Computed properties of Sr4Zn2Sb3P (Cm)

Sr4Zn2Sb3P was built from Sr2ZnSb2 (Ibam; itself a constructed crystal) by replacing 25% of the Sb by P in an ordered pattern.

How was it computed?
Structure relaxed by HSE06 in the program VASP. Relaxed separately: r2SCAN (VASP), the machine-learned potential MACE-MPA-0 and PBEsol (VASP).

Computing times, on virtual CPUs of a shared AMD EPYC server
Method | k-points | One run
HSE06 (VASP) | 3×3×3 | 26 min on 16 CPUs
PBEsol (VASP) | 6×6×6 | 2.8 min on 8 CPUs
r2SCAN (VASP) | 6×6×6 | 7 min on 16 CPUs
MACE-MPA-0 | n/a | under 1 s on 1 CPU
One run is the wall time to compute the 10-atom cell from scratch, at fixed geometry with those k-points, plus any analysis of its bands, orbitals and charges, which differs between methods. Semilocal runs correct the energies, forces and stresses of HSE06 (VASP) for a coarse k-mesh, and a single run's time leaves them out.

Spin-orbit coupling is left out of the properties listed below, though the crystal holds Sb. The formation energy's elemental references include orthorhombic P. The HSE06 k-mesh is coarse, which can put its gap about 0.05 eV off.

Where are the atoms?
The crystal is monoclinic (Cm). Its primitive cell in extended XYZ format, in Å:
10
Lattice="-3.5448 6.6971 3.3168 3.5448 -6.6971 3.3168 3.3419 6.5945 -3.3168" pbc="T T T"
Zn 0.051 0.11 4.872
Zn 0.051 0.11 1.762
Sr 1.354 4.63 3.317
Sr 2.068 1.778 0
Sr 1.073 8.403 0
Sr 2.083 -1.776 3.317
P 1.469 1.417 3.317
Sb 1.845 5.067 0
Sb -2.062 5.156 3.317
Sb 5.436 1.482 0

What is known of its stability?
At 0 K, MACE-MPA-0 finds no imaginary vibration in a supercell of 80 atoms. Its HSE06 energy of mixing from Sr2ZnSb2 and Sr2ZnP2 in the Ibam structure is +20 meV/atom.

What does the calculation predict?
Property | HSE06 | r2SCAN | MACE-MPA-0 | PBEsol
Band gap (eV) | 0.70 | 0.43 | n/a | 0.09
Formation energy (eV/atom) | −0.958 | −1.020 | −0.844 | −0.849
Volume per atom (Å³) | 30.35 | 30.33 | 30.71 | 29.28
Bulk modulus (GPa) | n/a | n/a | 37 | n/a
Harmonic-mean electron mass (m_e) | n/a | 0.572 | n/a | n/a
Harmonic-mean hole mass (m_e) | n/a | 0.33 | n/a | n/a

In HSE06 the gap is indirect; the valence edge is mainly Sb p.